Relaxed structures from a DFT study of NBN adsorbed on Rh(111)

They can include metastable forms and reference structures, such as a clean host or a free molecule. Learned potentials proposed many of the starting structures, and made any amorphous part.

A slab (BN2Rh64), relaxed in rev-vdW-DF2 with the first 32 atoms held:
67
Lattice="10.7803 0 0 -5.3901 9.336 0 0 0 22.5" pbc="T T F"
Rh 0 1.556 6
Rh 2.695 1.556 6
Rh 5.39 1.556 6
Rh 8.085 1.556 6
Rh -1.347 3.89 6
Rh 1.347 3.89 6
Rh 4.043 3.89 6
Rh 6.738 3.89 6
Rh -2.695 6.224 6
Rh 0 6.224 6
Rh 2.695 6.224 6
Rh 5.39 6.224 6
Rh -4.043 8.558 6
Rh -1.348 8.558 6
Rh 1.348 8.558 6
Rh 4.043 8.558 6
Rh 1.347 0.778 8.2
Rh 4.043 0.778 8.2
Rh 6.738 0.778 8.2
Rh 9.433 0.778 8.2
Rh 0 3.112 8.2
Rh 2.695 3.112 8.2
Rh 5.39 3.112 8.2
Rh 8.085 3.112 8.2
Rh -1.347 5.446 8.2
Rh 1.347 5.446 8.2
Rh 4.043 5.446 8.2
Rh 6.738 5.446 8.2
Rh -2.695 7.78 8.2
Rh 0 7.78 8.2
Rh 2.695 7.78 8.2
Rh 5.39 7.78 8.2
Rh 4.034 2.339 10.34
Rh 0.001 0.002 10.361
Rh 2.691 0.009 10.372
Rh 8.081 0.003 10.359
Rh -1.345 2.342 10.36
Rh 1.356 2.331 10.372
Rh 6.738 2.344 10.36
Rh -0.004 4.67 10.368
Rh 2.702 4.662 10.372
Rh 5.38 4.667 10.372
Rh 8.06 4.662 10.406
Rh -1.355 7.027 10.406
Rh 1.342 6.996 10.36
Rh 4.042 7 10.361
Rh 6.734 7.004 10.368
Rh -0.008 9.331 10.36
Rh 5.513 1.485 12.489
Rh 8.145 1.541 12.524
Rh 0.008 1.564 12.532
Rh -1.352 3.892 12.537
Rh 1.331 3.9 12.526
Rh -2.698 6.226 12.534
Rh -0.004 6.227 12.537
Rh 2.693 6.213 12.532
Rh 5.382 6.27 12.532
Rh -4.086 8.542 12.532
Rh 1.391 8.514 12.524
Rh 4.039 8.56 12.524
Rh 2.634 1.565 12.627
Rh 4.004 3.938 12.627
Rh 6.747 3.899 12.662
Rh -1.35 8.546 12.662
N 3.946 0.817 13.975
N 5.309 3.177 13.975
B 4.364 2.15 14.122

A slab (BN2Rh64), relaxed in rev-vdW-DF2 with the first 32 atoms held:
67
Lattice="10.7803 0 0 -5.3901 9.336 0 0 0 22.5" pbc="T T F"
Rh 0 1.556 6
Rh 2.695 1.556 6
Rh 5.39 1.556 6
Rh 8.085 1.556 6
Rh -1.347 3.89 6
Rh 1.347 3.89 6
Rh 4.043 3.89 6
Rh 6.738 3.89 6
Rh -2.695 6.224 6
Rh 0 6.224 6
Rh 2.695 6.224 6
Rh 5.39 6.224 6
Rh -4.043 8.558 6
Rh -1.348 8.558 6
Rh 1.348 8.558 6
Rh 4.043 8.558 6
Rh 1.347 0.778 8.2
Rh 4.043 0.778 8.2
Rh 6.738 0.778 8.2
Rh 9.433 0.778 8.2
Rh 0 3.112 8.2
Rh 2.695 3.112 8.2
Rh 5.39 3.112 8.2
Rh 8.085 3.112 8.2
Rh -1.347 5.446 8.2
Rh 1.347 5.446 8.2
Rh 4.043 5.446 8.2
Rh 6.738 5.446 8.2
Rh -2.695 7.78 8.2
Rh 0 7.78 8.2
Rh 2.695 7.78 8.2
Rh 5.39 7.78 8.2
Rh 4.042 2.325 10.348
Rh 2.693 4.672 10.342
Rh 5.387 4.672 10.34
Rh 2.682 0.001 10.353
Rh 8.083 0.006 10.367
Rh 10.772 0.007 10.362
Rh -1.351 2.341 10.361
Rh 1.346 2.36 10.394
Rh 6.737 2.359 10.383
Rh 0.005 4.665 10.391
Rh 8.074 4.665 10.387
Rh -1.349 6.993 10.351
Rh 1.359 6.998 10.368
Rh 4.041 6.987 10.394
Rh 6.725 6.999 10.372
Rh 0.001 9.335 10.355
Rh 2.688 1.515 12.517
Rh 5.395 1.513 12.515
Rh -0.009 1.58 12.53
Rh 8.08 1.579 12.534
Rh 4.044 3.759 12.515
Rh -1.353 3.895 12.543
Rh -2.67 6.251 12.521
Rh -0.041 6.258 12.524
Rh -4.053 8.573 12.528
Rh -1.356 8.562 12.515
Rh 1.341 8.572 12.534
Rh 4.033 8.609 12.536
Rh 2.654 6.309 12.629
Rh 5.412 6.311 12.631
Rh 1.344 3.9 12.664
Rh 6.736 3.899 12.664
N 2.682 4.816 13.967
N 5.393 4.805 13.958
B 4.039 5.152 14.124

A slab (BN2Rh64), relaxed in rev-vdW-DF2 with the first 32 atoms held:
67
Lattice="10.7803 0 0 -5.3901 9.336 0 0 0 22.5" pbc="T T F"
Rh 0 1.556 6
Rh 2.695 1.556 6
Rh 5.39 1.556 6
Rh 8.085 1.556 6
Rh -1.347 3.89 6
Rh 1.347 3.89 6
Rh 4.043 3.89 6
Rh 6.738 3.89 6
Rh -2.695 6.224 6
Rh 0 6.224 6
Rh 2.695 6.224 6
Rh 5.39 6.224 6
Rh -4.043 8.558 6
Rh -1.348 8.558 6
Rh 1.348 8.558 6
Rh 4.043 8.558 6
Rh 1.347 0.778 8.2
Rh 4.043 0.778 8.2
Rh 6.738 0.778 8.2
Rh 9.433 0.778 8.2
Rh 0 3.112 8.2
Rh 2.695 3.112 8.2
Rh 5.39 3.112 8.2
Rh 8.085 3.112 8.2
Rh -1.347 5.446 8.2
Rh 1.347 5.446 8.2
Rh 4.043 5.446 8.2
Rh 6.738 5.446 8.2
Rh -2.695 7.78 8.2
Rh 0 7.78 8.2
Rh 2.695 7.78 8.2
Rh 5.39 7.78 8.2
Rh 2.695 4.678 10.347
Rh 2.684 0.003 10.354
Rh 5.386 0.001 10.361
Rh 8.077 0.004 10.366
Rh 10.762 0.008 10.362
Rh 1.341 2.333 10.361
Rh 4.042 2.346 10.368
Rh 6.741 2.34 10.361
Rh -1.347 2.359 10.393
Rh -2.685 4.669 10.378
Rh 0 4.668 10.364
Rh 5.385 4.671 10.376
Rh -1.35 7.002 10.351
Rh 1.347 6.987 10.397
Rh 4.025 6.999 10.38
Rh 6.736 7.001 10.362
Rh 2.702 1.528 12.521
Rh 0.003 1.555 12.526
Rh 5.4 1.557 12.523
Rh 8.094 1.58 12.533
Rh 1.441 3.817 12.536
Rh 6.737 3.89 12.53
Rh 5.38 6.237 12.526
Rh -2.761 6.267 12.529
Rh -4.072 8.575 12.521
Rh -1.375 8.595 12.526
Rh 1.331 8.585 12.531
Rh 4.017 8.555 12.531
Rh 4.086 3.882 12.559
Rh -0.09 6.314 12.577
Rh -1.352 3.912 12.7
Rh 2.674 6.227 12.671
N -0.647 5.1 14.149
B 0.75 5.034 14.181
N 2.143 4.978 14.152

A slab (BN2Rh64), relaxed in rev-vdW-DF2 with the first 32 atoms held:
67
Lattice="10.7803 0 0 -5.3901 9.336 0 0 0 22.5" pbc="T T F"
Rh 0 1.556 6
Rh 2.695 1.556 6
Rh 5.39 1.556 6
Rh 8.085 1.556 6
Rh -1.347 3.89 6
Rh 1.347 3.89 6
Rh 4.043 3.89 6
Rh 6.738 3.89 6
Rh -2.695 6.224 6
Rh 0 6.224 6
Rh 2.695 6.224 6
Rh 5.39 6.224 6
Rh -4.043 8.558 6
Rh -1.348 8.558 6
Rh 1.348 8.558 6
Rh 4.043 8.558 6
Rh 1.347 0.778 8.2
Rh 4.043 0.778 8.2
Rh 6.738 0.778 8.2
Rh 9.433 0.778 8.2
Rh 0 3.112 8.2
Rh 2.695 3.112 8.2
Rh 5.39 3.112 8.2
Rh 8.085 3.112 8.2
Rh -1.347 5.446 8.2
Rh 1.347 5.446 8.2
Rh 4.043 5.446 8.2
Rh 6.738 5.446 8.2
Rh -2.695 7.78 8.2
Rh 0 7.78 8.2
Rh 2.695 7.78 8.2
Rh 5.39 7.78 8.2
Rh 2.687 4.673 10.34
Rh 2.688 0.025 10.406
Rh 10.777 0.002 10.368
Rh -1.346 2.336 10.361
Rh 1.344 2.343 10.372
Rh 4.034 2.329 10.36
Rh 6.733 2.337 10.359
Rh -2.692 4.676 10.36
Rh 0.009 4.664 10.372
Rh 5.391 4.678 10.36
Rh -1.352 7.004 10.368
Rh 1.355 6.996 10.372
Rh 4.033 7.001 10.372
Rh 6.713 6.996 10.406
Rh -0.006 9.329 10.36
Rh 2.694 9.334 10.361
Rh -0.043 1.54 12.532
Rh 5.433 1.512 12.524
Rh 8.082 1.558 12.524
Rh 4.165 3.819 12.488
Rh -1.339 3.898 12.532
Rh 6.798 3.875 12.524
Rh -2.699 6.226 12.537
Rh -0.016 6.233 12.526
Rh 1.345 8.547 12.532
Rh -4.046 8.56 12.534
Rh -1.351 8.56 12.537
Rh 4.035 8.604 12.532
Rh 1.287 3.899 12.628
Rh 2.657 6.273 12.628
Rh 2.692 1.543 12.662
Rh 5.4 6.233 12.662
N 2.598 3.149 13.976
N 3.961 5.512 13.976
B 3.019 4.481 14.123

A slab (BN2Rh64), relaxed in rev-vdW-DF2 with the first 32 atoms held:
67
Lattice="10.7803 0 0 -5.3901 9.336 0 0 0 22.5" pbc="T T F"
Rh 0 1.556 6
Rh 2.695 1.556 6
Rh 5.39 1.556 6
Rh 8.085 1.556 6
Rh -1.347 3.89 6
Rh 1.347 3.89 6
Rh 4.043 3.89 6
Rh 6.738 3.89 6
Rh -2.695 6.224 6
Rh 0 6.224 6
Rh 2.695 6.224 6
Rh 5.39 6.224 6
Rh -4.043 8.558 6
Rh -1.348 8.558 6
Rh 1.348 8.558 6
Rh 4.043 8.558 6
Rh 1.347 0.778 8.2
Rh 4.043 0.778 8.2
Rh 6.738 0.778 8.2
Rh 9.433 0.778 8.2
Rh 0 3.112 8.2
Rh 2.695 3.112 8.2
Rh 5.39 3.112 8.2
Rh 8.085 3.112 8.2
Rh -1.347 5.446 8.2
Rh 1.347 5.446 8.2
Rh 4.043 5.446 8.2
Rh 6.738 5.446 8.2
Rh -2.695 7.78 8.2
Rh 0 7.78 8.2
Rh 2.695 7.78 8.2
Rh 5.39 7.78 8.2
Rh 4.035 7.008 10.339
Rh 5.387 0.003 10.368
Rh 10.771 0 10.372
Rh -1.348 2.333 10.361
Rh 1.345 2.337 10.368
Rh 6.733 2.329 10.36
Rh 4.036 2.36 10.406
Rh 0.002 4.67 10.361
Rh 2.692 4.678 10.372
Rh 5.382 4.664 10.361
Rh 8.082 4.671 10.359
Rh -4.042 7.012 10.361
Rh -1.344 7.011 10.36
Rh 1.357 6.999 10.373
Rh -2.72 9.33 10.407
Rh 2.703 9.331 10.372
Rh 8.083 1.545 12.532
Rh -0.007 1.602 12.532
Rh 2.692 1.558 12.534
Rh 5.387 1.559 12.537
Rh 6.781 3.847 12.524
Rh -1.351 3.892 12.524
Rh 1.305 3.875 12.532
Rh -2.635 6.209 12.524
Rh 0.009 6.232 12.532
Rh 5.513 6.154 12.489
Rh -1.351 8.561 12.537
Rh 1.331 8.568 12.527
Rh 2.634 6.234 12.627
Rh 4.004 8.607 12.627
Rh 4.04 3.878 12.662
Rh -4.032 8.567 12.662
N 3.945 5.484 13.976
N 5.309 7.844 13.975
B 4.362 6.817 14.121
